Relaxed structures from a DFT study of Mg on Cu's site at the 1/2⟨110⟩ edge dislocation in Cu (Fm-3m)

They can include metastable forms and reference structures, such as a clean host or a free molecule. Learned potentials proposed many of the starting structures, and made any amorphous part.

The defect in the dipole's cell (Cu743Mg), relaxed in PBEsol with the first 506 atoms held:
744
Lattice="39.2928 0 0 0.0652 24.6673 2.1821 0 0 8.7284" pbc="T T T"
Cu 5.089 1.185 0.643
Cu 7.713 1.241 0.63
Cu 12.999 1.242 0.629
Cu 15.63 1.194 0.639
Cu 10.354 1.254 0.627
Cu 18.799 7.198 0.646
Cu 23.487 0.863 0.704
Cu 20.872 0.974 0.684
Cu 2.47 1.083 0.664
Cu 18.251 1.096 0.66
Cu 4.413 7.314 0.707
Cu 16.393 7.328 0.745
Cu 6.801 7.376 0.841
Cu 14.007 7.36 0.882
Cu 9.194 7.347 0.952
Cu 11.606 7.337 0.968
Cu 11.69 3.262 1.247
Cu 1.09 3.043 1.344
Cu 19.637 3.057 1.338
Cu 3.714 3.163 1.313
Cu 6.355 3.248 1.277
Cu 14.358 3.248 1.267
Cu 17.007 3.177 1.303
Cu 9.016 3.266 1.251
Cu 25.071 9.005 1.345
Cu 27.552 8.967 1.328
Cu 30.038 8.955 1.322
Cu 32.524 8.962 1.328
Cu 35.009 8.998 1.342
Cu 22.25 2.94 1.364
Cu 24.846 2.852 1.379
Cu 22.6 9.085 1.366
Cu 37.483 9.075 1.36
Cu 0.648 9.191 1.385
Cu 20.147 9.207 1.397
Cu 3.089 9.328 1.43
Cu 17.708 9.346 1.448
Cu 22.742 15.31 1.433
Cu 5.526 9.432 1.498
Cu 15.269 9.433 1.52
Cu 20.303 15.45 1.482
Cu 2.964 15.559 1.514
Cu 5.437 15.64 1.531
Cu 15.375 15.643 1.532
Cu 17.848 15.568 1.511
Cu 7.921 15.679 1.546
Cu 12.893 15.679 1.548
Cu 10.399 9.442 1.607
Cu 12.832 9.444 1.587
Cu 7.966 9.455 1.571
Cu 10.407 15.689 1.554
Cu 10.356 5.27 1.825
Cu 13.034 5.269 1.841
Cu 4.961 5.233 1.935
Cu 15.742 5.24 1.909
Cu 7.671 5.276 1.856
Cu 21.044 5.02 2.031
Cu 38.989 5.01 2.039
Cu 2.3 5.124 2.001
Cu 18.425 5.138 1.986
Cu 28.745 4.833 2.072
Cu 31.298 4.831 2.073
Cu 23.625 4.925 2.056
Cu 26.189 4.862 2.068
Cu 33.853 4.858 2.071
Cu 36.414 4.918 2.061
Cu 23.883 11.112 2.106
Cu 26.346 11.054 2.075
Cu 21.429 11.22 2.137
Cu 1.818 11.341 2.164
Cu 18.982 11.357 2.171
Cu 4.266 11.46 2.203
Cu 6.72 11.522 2.248
Cu 16.533 11.468 2.212
Cu 21.652 17.459 2.234
Cu 22.181 23.559 2.213
Cu 19.561 23.681 2.189
Cu 3.9 23.779 2.171
Cu 16.947 23.789 2.17
Cu 6.506 23.856 2.16
Cu 9.114 23.892 2.158
Cu 11.727 23.894 2.159
Cu 14.338 23.862 2.16
Cu 9.175 11.532 2.286
Cu 11.625 11.528 2.291
Cu 14.078 11.518 2.26
Cu 19.193 17.585 2.266
Cu 4.123 17.67 2.273
Cu 6.636 17.729 2.274
Cu 14.188 17.732 2.275
Cu 16.699 17.677 2.273
Cu 9.154 17.755 2.276
Cu 11.671 17.755 2.277
Cu 3.779 1.138 2.835
Cu 6.399 1.22 2.817
Cu 14.316 1.224 2.814
Cu 16.941 1.15 2.831
Cu 9.031 1.251 2.81
Cu 11.678 1.251 2.809
Cu 24.998 6.94 2.784
Cu 27.512 6.899 2.781
Cu 30.03 6.886 2.78
Cu 32.547 6.896 2.782
Cu 35.064 6.934 2.784
Cu 22.495 7.017 2.787
Cu 37.572 7.008 2.784
Cu 0.765 7.115 2.794
Cu 20.02 7.13 2.805
Cu 3.209 7.248 2.841
Cu 22.18 0.915 2.877
Cu 19.562 1.036 2.854
Cu 17.591 7.269 2.869
Cu 22.69 13.235 2.871
Cu 20.244 13.369 2.907
Cu 3.01 13.484 2.937
Cu 17.794 13.494 2.938
Cu 5.608 7.36 2.953
Cu 15.2 7.36 2.996
Cu 5.47 13.57 2.965
Cu 7.936 13.607 2.993
Cu 10.403 13.612 3.007
Cu 12.869 13.604 2.997
Cu 15.334 13.572 2.97
Cu 20.692 19.578 3.042
Cu 18.099 19.684 3.009
Cu 5.306 19.753 2.991
Cu 7.864 19.8 2.985
Cu 10.417 19.815 2.985
Cu 12.971 19.803 2.987
Cu 15.529 19.76 2.993
Cu 12.81 7.347 3.118
Cu 7.995 7.365 3.088
Cu 10.399 7.336 3.155
Cu 7.683 3.263 3.444
Cu 10.353 3.264 3.428
Cu 13.026 3.259 3.437
Cu 20.946 2.996 3.534
Cu 39.077 2.984 3.539
Cu 2.4 3.104 3.512
Cu 18.324 3.12 3.504
Cu 5.032 3.214 3.477
Cu 15.685 3.222 3.467
Cu 23.833 9.04 3.537
Cu 26.311 8.982 3.518
Cu 28.795 8.958 3.506
Cu 31.281 8.956 3.506
Cu 33.767 8.975 3.517
Cu 36.248 9.031 3.533
Cu 26.14 2.821 3.565
Cu 23.549 2.892 3.555
Cu 21.371 9.142 3.562
Cu 38.715 9.129 3.553
Cu 1.87 9.259 3.587
Cu 18.926 9.278 3.602
Cu 4.307 9.389 3.643
Cu 21.523 15.38 3.643
Cu 14.05 9.445 3.74
Cu 16.489 9.4 3.664
Cu 6.747 9.452 3.719
Cu 19.077 15.513 3.68
Cu 4.199 15.605 3.705
Cu 16.613 15.611 3.704
Cu 6.678 15.664 3.721
Cu 9.164 15.687 3.733
Cu 11.65 15.686 3.735
Cu 14.135 15.665 3.723
Cu 22.108 21.536 3.732
Cu 19.487 21.659 3.703
Cu 3.956 21.751 3.683
Cu 6.545 21.821 3.673
Cu 14.296 21.827 3.674
Cu 16.885 21.76 3.683
Cu 9.128 21.856 3.671
Cu 11.711 21.858 3.672
Cu 9.183 9.448 3.778
Cu 11.615 9.441 3.786
Cu 9.018 5.274 4.016
Cu 11.693 5.269 4.009
Cu 17.093 5.196 4.133
Cu 6.315 5.265 4.074
Cu 14.385 5.262 4.051
Cu 24.909 4.889 4.246
Cu 35.132 4.884 4.25
Cu 22.338 4.968 4.228
Cu 37.699 4.961 4.234
Cu 0.993 5.065 4.204
Cu 19.741 5.077 4.194
Cu 3.622 5.183 4.154
Cu 27.468 4.844 4.253
Cu 30.021 4.828 4.255
Cu 32.575 4.841 4.255
Cu 25.114 11.077 4.273
Cu 22.654 11.16 4.304
Cu 0.595 11.273 4.329
Cu 20.205 11.288 4.336
Cu 5.203 23.822 4.347
Cu 15.642 23.831 4.346
Cu 7.809 23.879 4.34
Cu 10.42 23.897 4.341
Cu 13.033 23.882 4.341
Cu 3.041 11.406 4.365
Cu 17.758 11.419 4.373
Cu 5.492 11.499 4.407
Cu 15.305 11.501 4.418
Cu 22.862 17.388 4.38
Cu 20.428 17.526 4.438
Cu 23.492 23.503 4.407
Cu 20.87 23.62 4.383
Cu 2.595 23.727 4.363
Cu 18.253 23.739 4.361
Cu 7.948 11.531 4.452
Cu 10.4 11.53 4.475
Cu 12.851 11.526 4.461
Cu 17.949 17.636 4.453
Cu 5.379 17.704 4.455
Cu 7.895 17.745 4.457
Cu 12.93 17.747 4.459
Cu 15.445 17.709 4.456
Cu 10.413 17.758 4.459
Cu 20.872 0.974 5.048
Cu 2.47 1.083 5.029
Cu 18.251 1.096 5.024
Cu 5.089 1.185 5.007
Cu 7.713 1.241 4.994
Cu 12.999 1.242 4.993
Cu 15.63 1.194 5.003
Cu 10.354 1.254 4.991
Cu 26.254 6.915 4.964
Cu 28.771 6.889 4.962
Cu 31.288 6.888 4.963
Cu 33.806 6.911 4.966
Cu 23.744 6.974 4.967
Cu 36.32 6.966 4.966
Cu 21.253 7.069 4.975
Cu 38.819 7.058 4.969
Cu 1.993 7.179 4.992
Cu 18.799 7.198 5.011
Cu 23.916 13.183 5.031
Cu 23.487 0.863 5.068
Cu 4.413 7.314 5.071
Cu 16.393 7.328 5.109
Cu 21.467 13.3 5.072
Cu 1.784 13.423 5.105
Cu 19.02 13.436 5.105
Cu 4.239 13.533 5.133
Cu 16.565 13.54 5.136
Cu 6.801 7.376 5.206
Cu 14.007 7.36 5.246
Cu 6.703 13.594 5.162
Cu 9.17 13.612 5.185
Cu 11.636 13.61 5.187
Cu 14.101 13.593 5.167
Cu 22.005 19.517 5.248
Cu 19.391 19.634 5.205
Cu 4.023 19.717 5.18
Cu 16.812 19.727 5.182
Cu 6.586 19.781 5.169
Cu 9.141 19.811 5.166
Cu 11.694 19.812 5.167
Cu 14.249 19.785 5.171
Cu 9.194 7.347 5.316
Cu 11.606 7.337 5.332
Cu 6.355 3.248 5.641
Cu 14.358 3.248 5.632
Cu 9.016 3.266 5.615
Cu 11.69 3.262 5.612
Cu 22.25 2.94 5.728
Cu 24.846 2.852 5.743
Cu 1.09 3.043 5.708
Cu 19.637 3.057 5.702
Cu 3.714 3.163 5.677
Cu 17.007 3.177 5.668
Cu 25.071 9.005 5.709
Cu 27.552 8.967 5.693
Cu 30.038 8.955 5.686
Cu 32.524 8.962 5.692
Cu 35.009 8.998 5.707
Cu 22.6 9.085 5.73
Cu 37.483 9.075 5.724
Cu 0.648 9.191 5.75
Cu 20.147 9.207 5.761
Cu 3.089 9.328 5.794
Cu 17.708 9.346 5.812
Cu 22.742 15.31 5.798
Cu 20.303 15.45 5.846
Cu 5.526 9.432 5.862
Cu 15.269 9.433 5.884
Cu 7.966 9.455 5.936
Cu 2.964 15.559 5.878
Cu 5.437 15.64 5.896
Cu 15.375 15.643 5.896
Cu 17.848 15.568 5.875
Cu 7.921 15.679 5.91
Cu 10.407 15.689 5.918
Cu 12.893 15.679 5.912
Cu 20.795 21.598 5.898
Cu 18.184 21.713 5.874
Cu 5.251 21.791 5.859
Cu 7.837 21.843 5.854
Cu 13.003 21.847 5.855
Cu 15.589 21.798 5.86
Cu 10.42 21.861 5.854
Cu 10.399 9.442 5.971
Cu 12.832 9.444 5.951
Cu 7.671 5.276 6.22
Cu 10.356 5.27 6.189
Cu 13.034 5.268 6.205
Cu 18.425 5.138 6.35
Cu 4.961 5.233 6.299
Cu 15.742 5.24 6.273
Cu 28.745 4.833 6.436
Cu 31.298 4.831 6.437
Cu 23.625 4.925 6.421
Cu 26.189 4.862 6.432
Cu 33.853 4.858 6.435
Cu 36.414 4.918 6.425
Cu 21.044 5.02 6.395
Cu 38.989 5.01 6.403
Cu 2.3 5.124 6.365
Cu 26.346 11.054 6.439
Cu 23.883 11.112 6.471
Cu 21.429 11.22 6.501
Cu 1.818 11.341 6.528
Cu 18.982 11.357 6.535
Cu 3.9 23.779 6.536
Cu 16.947 23.789 6.534
Cu 6.506 23.856 6.524
Cu 9.114 23.892 6.523
Cu 11.727 23.894 6.523
Cu 14.338 23.862 6.525
Cu 4.266 11.46 6.567
Cu 6.72 11.522 6.612
Cu 9.175 11.532 6.65
Cu 14.078 11.518 6.624
Cu 16.533 11.468 6.577
Cu 21.652 17.459 6.599
Cu 19.193 17.585 6.631
Cu 4.123 17.67 6.637
Cu 6.636 17.729 6.638
Cu 14.188 17.732 6.639
Cu 16.699 17.677 6.637
Cu 9.154 17.755 6.641
Cu 11.671 17.755 6.642
Cu 22.181 23.559 6.577
Cu 19.561 23.681 6.553
Cu 11.625 11.528 6.655
Cu 24.998 6.94 7.148
Cu 27.512 6.899 7.145
Cu 30.03 6.886 7.144
Cu 32.547 6.896 7.146
Cu 35.064 6.934 7.148
Cu 37.572 7.008 7.148
Cu 22.18 0.915 7.241
Cu 19.562 1.036 7.218
Cu 3.779 1.138 7.199
Cu 6.399 1.22 7.181
Cu 14.316 1.224 7.178
Cu 16.941 1.15 7.195
Cu 9.031 1.251 7.173
Cu 11.678 1.251 7.173
Cu 22.495 7.017 7.151
Cu 0.765 7.115 7.157
Cu 20.02 7.13 7.168
Cu 3.209 7.248 7.204
Cu 17.591 7.269 7.233
Cu 22.69 13.235 7.235
Cu 5.608 7.36 7.316
Cu 20.244 13.369 7.271
Cu 3.01 13.484 7.302
Cu 17.794 13.494 7.303
Cu 5.47 13.57 7.33
Cu 15.334 13.572 7.334
Cu 7.864 19.8 7.349
Cu 10.417 19.815 7.349
Cu 15.2 7.36 7.36
Cu 7.936 13.607 7.357
Cu 10.403 13.612 7.371
Cu 12.869 13.604 7.362
Cu 20.692 19.578 7.406
Cu 18.099 19.684 7.374
Cu 5.306 19.753 7.355
Cu 12.971 19.803 7.351
Cu 15.529 19.76 7.357
Cu 10.399 7.336 7.519
Cu 12.809 7.347 7.482
Cu 7.995 7.365 7.452
Cu 5.032 3.214 7.841
Cu 15.685 3.222 7.83
Cu 7.683 3.263 7.808
Cu 10.353 3.264 7.792
Cu 13.026 3.259 7.801
Cu 26.14 2.821 7.929
Cu 23.549 2.892 7.919
Cu 20.946 2.996 7.898
Cu 39.077 2.984 7.902
Cu 2.4 3.104 7.875
Cu 18.324 3.12 7.868
Cu 23.833 9.04 7.901
Cu 26.311 8.982 7.882
Cu 28.795 8.958 7.869
Cu 31.281 8.956 7.869
Cu 33.767 8.975 7.881
Cu 36.248 9.031 7.896
Cu 21.371 9.142 7.926
Cu 38.715 9.129 7.917
Cu 1.87 9.259 7.951
Cu 18.926 9.278 7.965
Cu 4.307 9.389 8.007
Cu 16.489 9.4 8.028
Cu 21.523 15.379 8.007
Cu 19.077 15.513 8.045
Cu 3.956 21.751 8.048
Cu 6.545 21.821 8.037
Cu 14.296 21.827 8.038
Cu 16.885 21.76 8.048
Cu 9.128 21.856 8.036
Cu 11.711 21.858 8.036
Cu 9.183 9.448 8.142
Cu 14.05 9.445 8.104
Cu 6.747 9.452 8.083
Cu 4.199 15.605 8.07
Cu 16.613 15.611 8.069
Cu 6.678 15.664 8.086
Cu 9.164 15.687 8.098
Cu 11.65 15.686 8.099
Cu 14.135 15.665 8.088
Cu 22.108 21.536 8.097
Cu 19.487 21.659 8.067
Cu 11.615 9.441 8.15
Cu 6.315 5.265 8.438
Cu 9.018 5.274 8.38
Cu 11.693 5.269 8.373
Cu 14.385 5.262 8.414
Cu 3.622 5.183 8.518
Cu 17.093 5.196 8.497
Cu 27.468 4.844 8.616
Cu 30.021 4.828 8.618
Cu 32.575 4.841 8.619
Cu 24.909 4.889 8.609
Cu 35.132 4.884 8.613
Cu 22.338 4.968 8.592
Cu 37.699 4.961 8.597
Cu 0.993 5.065 8.568
Cu 19.741 5.077 8.558
Cu 25.114 11.077 8.637
Cu 22.654 11.16 8.668
Cu 0.595 11.273 8.693
Cu 20.205 11.288 8.699
Cu 3.041 11.406 8.729
Cu 17.758 11.419 8.737
Cu 22.862 17.388 8.744
Cu 20.87 23.62 8.748
Cu 2.595 23.727 8.727
Cu 18.253 23.739 8.725
Cu 5.203 23.822 8.711
Cu 15.642 23.831 8.711
Cu 7.809 23.879 8.705
Cu 10.42 23.897 8.706
Cu 13.033 23.882 8.706
Cu 5.492 11.499 8.771
Cu 7.948 11.531 8.816
Cu 10.4 11.53 8.839
Cu 12.851 11.526 8.825
Cu 15.305 11.501 8.782
Cu 20.428 17.526 8.803
Cu 17.949 17.636 8.818
Cu 5.379 17.704 8.82
Cu 7.895 17.745 8.822
Cu 12.93 17.747 8.823
Cu 15.445 17.709 8.821
Cu 10.413 17.758 8.824
Cu 23.492 23.503 8.771
Cu 26.254 6.915 9.328
Cu 28.771 6.889 9.326
Cu 31.288 6.888 9.327
Cu 33.806 6.911 9.329
Cu 23.744 6.974 9.331
Cu 36.32 6.966 9.33
Cu 21.253 7.069 9.338
Cu 38.819 7.058 9.332
Cu 1.993 7.179 9.356
Cu 23.916 13.183 9.396
Cu 21.467 13.3 9.436
Cu 1.784 13.423 9.47
Cu 19.02 13.436 9.47
Cu 4.239 13.533 9.498
Cu 16.565 13.54 9.501
Cu 6.703 13.594 9.527
Cu 9.17 13.612 9.549
Cu 14.101 13.593 9.532
Cu 4.023 19.717 9.545
Cu 16.812 19.727 9.546
Cu 6.586 19.781 9.534
Cu 9.141 19.811 9.531
Cu 11.694 19.812 9.532
Cu 14.249 19.785 9.536
Cu 11.636 13.61 9.552
Cu 22.005 19.517 9.613
Cu 19.391 19.634 9.57
Cu 18.184 21.713 10.239
Cu 5.251 21.791 10.224
Cu 7.837 21.843 10.218
Cu 13.003 21.847 10.22
Cu 15.589 21.798 10.224
Cu 10.42 21.861 10.219
Cu 20.795 21.598 10.263
Cu 26.094 0.79 0.713
Cu 28.7 0.761 0.714
Cu 31.321 0.75 0.706
Cu 33.928 0.786 0.704
Cu 36.542 0.869 0.702
Cu 39.149 0.968 0.685
Cu 27.432 2.804 1.384
Cu 30.017 2.783 1.382
Cu 32.599 2.798 1.381
Cu 35.183 2.849 1.377
Cu 37.778 2.936 1.366
Cu 25.178 15.215 1.364
Cu 34.925 15.189 1.381
Cu 37.358 15.312 1.447
Cu 0.506 15.442 1.49
Cu 28.838 17.298 1.919
Cu 31.244 17.273 1.936
Cu 26.444 17.279 2.012
Cu 28.811 11.032 2.054
Cu 31.277 11.025 2.058
Cu 33.745 11.039 2.079
Cu 36.211 11.101 2.105
Cu 38.665 11.209 2.132
Cu 33.652 17.187 2.072
Cu 24.06 17.326 2.145
Cu 36.028 17.331 2.18
Cu 38.452 17.457 2.249
Cu 27.426 23.41 2.241
Cu 30.055 23.411 2.244
Cu 32.724 23.402 2.224
Cu 24.801 23.46 2.234
Cu 35.371 23.48 2.228
Cu 37.976 23.562 2.209
Cu 1.294 23.674 2.191
Cu 1.626 17.574 2.27
Cu 25.141 13.147 2.826
Cu 27.595 13.116 2.783
Cu 30.047 13.108 2.768
Cu 32.499 13.097 2.794
Cu 34.957 13.13 2.836
Cu 30.018 0.741 2.888
Cu 24.79 0.822 2.892
Cu 27.399 0.767 2.896
Cu 32.625 0.759 2.883
Cu 35.229 0.814 2.883
Cu 37.842 0.912 2.876
Cu 1.164 1.026 2.858
Cu 37.408 13.229 2.874
Cu 0.56 13.359 2.909
Cu 0.17 19.57 3.032
Cu 2.744 19.673 3.006
Cu 23.33 19.459 3.098
Cu 36.861 19.461 3.07
Cu 26.024 19.384 3.18
Cu 28.702 19.373 3.224
Cu 34.21 19.354 3.189
Cu 31.342 19.363 3.272
Cu 26.396 15.197 3.508
Cu 28.83 15.195 3.458
Cu 31.263 15.184 3.47
Cu 33.7 15.158 3.542
Cu 28.727 2.786 3.564
Cu 31.309 2.784 3.564
Cu 33.89 2.817 3.562
Cu 36.477 2.886 3.554
Cu 36.139 15.246 3.599
Cu 23.958 15.253 3.583
Cu 38.576 15.377 3.653
Cu 1.732 15.504 3.686
Cu 32.763 21.346 3.742
Cu 38.056 21.54 3.727
Cu 1.366 21.652 3.703
Cu 24.74 21.431 3.769
Cu 27.388 21.39 3.799
Cu 30.046 21.387 3.806
Cu 35.437 21.432 3.753
Cu 27.636 17.289 4.138
Cu 30.038 17.296 4.093
Cu 27.578 11.039 4.244
Cu 30.044 11.028 4.234
Cu 32.511 11.03 4.249
Cu 32.446 17.275 4.152
Cu 34.979 11.064 4.275
Cu 37.439 11.151 4.3
Cu 25.252 17.287 4.262
Cu 34.836 17.258 4.31
Cu 37.235 17.393 4.405
Cu 0.388 17.518 4.446
Cu 26.111 23.429 4.423
Cu 28.744 23.4 4.427
Cu 31.407 23.379 4.402
Cu 34.035 23.412 4.396
Cu 36.666 23.506 4.4
Cu 39.281 23.617 4.384
Cu 2.872 17.625 4.454
Cu 39.147 0.966 5.049
Cu 26.369 13.126 4.984
Cu 28.82 13.11 4.952
Cu 31.272 13.103 4.959
Cu 33.728 13.106 5
Cu 36.184 13.174 5.038
Cu 28.711 0.748 5.072
Cu 31.322 0.748 5.07
Cu 26.096 0.788 5.077
Cu 33.928 0.784 5.068
Cu 36.533 0.858 5.061
Cu 38.63 13.294 5.074
Cu 38.164 19.515 5.231
Cu 1.46 19.624 5.199
Cu 24.672 19.412 5.32
Cu 35.544 19.402 5.286
Cu 27.373 19.375 5.393
Cu 30.027 19.368 5.417
Cu 32.779 19.359 5.367
Cu 30.042 15.19 5.636
Cu 27.435 2.799 5.746
Cu 30.017 2.782 5.745
Cu 32.599 2.798 5.745
Cu 35.183 2.848 5.74
Cu 37.775 2.932 5.729
Cu 25.177 15.215 5.728
Cu 27.613 15.194 5.66
Cu 32.479 15.177 5.678
Cu 34.922 15.198 5.753
Cu 37.356 15.311 5.812
Cu 0.505 15.442 5.854
Cu 31.418 21.366 5.947
Cu 34.094 21.39 5.921
Cu 23.421 21.479 5.933
Cu 36.74 21.481 5.921
Cu 0.065 21.596 5.896
Cu 2.664 21.705 5.875
Cu 26.062 21.402 5.968
Cu 28.726 21.385 5.989
Cu 28.836 17.298 6.285
Cu 31.242 17.28 6.279
Cu 28.809 11.029 6.418
Cu 31.277 11.025 6.421
Cu 33.746 11.04 6.444
Cu 26.443 17.279 6.377
Cu 33.634 17.254 6.406
Cu 36.211 11.101 6.469
Cu 38.665 11.21 6.496
Cu 24.06 17.326 6.51
Cu 36.025 17.326 6.548
Cu 38.45 17.456 6.614
Cu 1.626 17.574 6.634
Cu 27.429 23.406 6.607
Cu 30.085 23.382 6.596
Cu 32.722 23.404 6.578
Cu 24.801 23.46 6.599
Cu 35.345 23.453 6.581
Cu 37.97 23.557 6.573
Cu 1.293 23.673 6.555
Cu 27.594 13.116 7.147
Cu 30.041 13.1 7.13
Cu 35.233 0.822 7.249
Cu 37.84 0.91 7.237
Cu 1.162 1.025 7.221
Cu 25.141 13.147 7.19
Cu 32.5 13.097 7.156
Cu 34.959 13.13 7.2
Cu 37.408 13.231 7.238
Cu 30.013 0.748 7.254
Cu 24.791 0.821 7.256
Cu 27.403 0.763 7.256
Cu 32.625 0.765 7.252
Cu 0.56 13.36 7.273
Cu 36.856 19.458 7.437
Cu 0.169 19.57 7.394
Cu 2.745 19.673 7.37
Cu 26.024 19.385 7.541
Cu 31.394 19.358 7.529
Cu 34.199 19.379 7.453
Cu 23.329 19.459 7.462
Cu 28.713 19.373 7.594
Cu 28.827 15.198 7.824
Cu 31.25 15.159 7.825
Cu 28.725 2.788 7.928
Cu 31.308 2.787 7.928
Cu 33.89 2.82 7.926
Cu 36.479 2.888 7.918
Cu 26.396 15.198 7.873
Cu 33.705 15.165 7.892
Cu 23.958 15.253 7.947
Cu 36.14 15.251 7.966
Cu 38.576 15.378 8.018
Cu 1.732 15.504 8.05
Cu 24.74 21.431 8.133
Cu 32.76 21.4 8.105
Cu 35.412 21.429 8.112
Cu 38.05 21.537 8.089
Cu 1.366 21.651 8.066
Cu 27.394 21.387 8.16
Cu 30.088 21.368 8.16
Cu 32.43 17.196 8.497
Cu 27.64 17.29 8.502
Cu 30.047 17.309 8.455
Cu 27.577 11.039 8.609
Cu 30.042 11.025 8.599
Cu 32.511 11.027 8.613
Cu 34.98 11.063 8.639
Cu 25.253 17.288 8.626
Cu 37.44 11.15 8.664
Cu 34.817 17.286 8.669
Cu 39.279 23.615 8.746
Cu 37.229 17.393 8.769
Cu 0.387 17.518 8.81
Cu 2.872 17.625 8.818
Cu 26.114 23.426 8.786
Cu 28.758 23.389 8.781
Cu 31.402 23.394 8.778
Cu 34.039 23.43 8.77
Cu 36.659 23.502 8.758
Cu 26.369 13.127 9.349
Cu 28.82 13.111 9.316
Cu 31.27 13.095 9.322
Cu 33.729 13.103 9.36
Cu 36.185 13.172 9.401
Cu 38.631 13.293 9.439
Cu 35.558 19.417 9.645
Cu 38.174 19.514 9.594
Cu 1.461 19.623 9.563
Cu 24.67 19.412 9.683
Mg 32.783 19.352 9.747
Cu 27.362 19.375 9.753
Cu 30.023 19.375 9.78
Cu 27.614 15.195 10.024
Cu 30.044 15.19 10
Cu 32.477 15.155 10.039
Cu 2.663 21.705 10.239
Cu 26.061 21.402 10.331
Cu 28.717 21.389 10.347
Cu 34.144 21.438 10.321
Cu 23.421 21.479 10.297
Cu 36.753 21.489 10.284
Cu 0.067 21.596 10.259
Cu 31.363 21.415 10.354
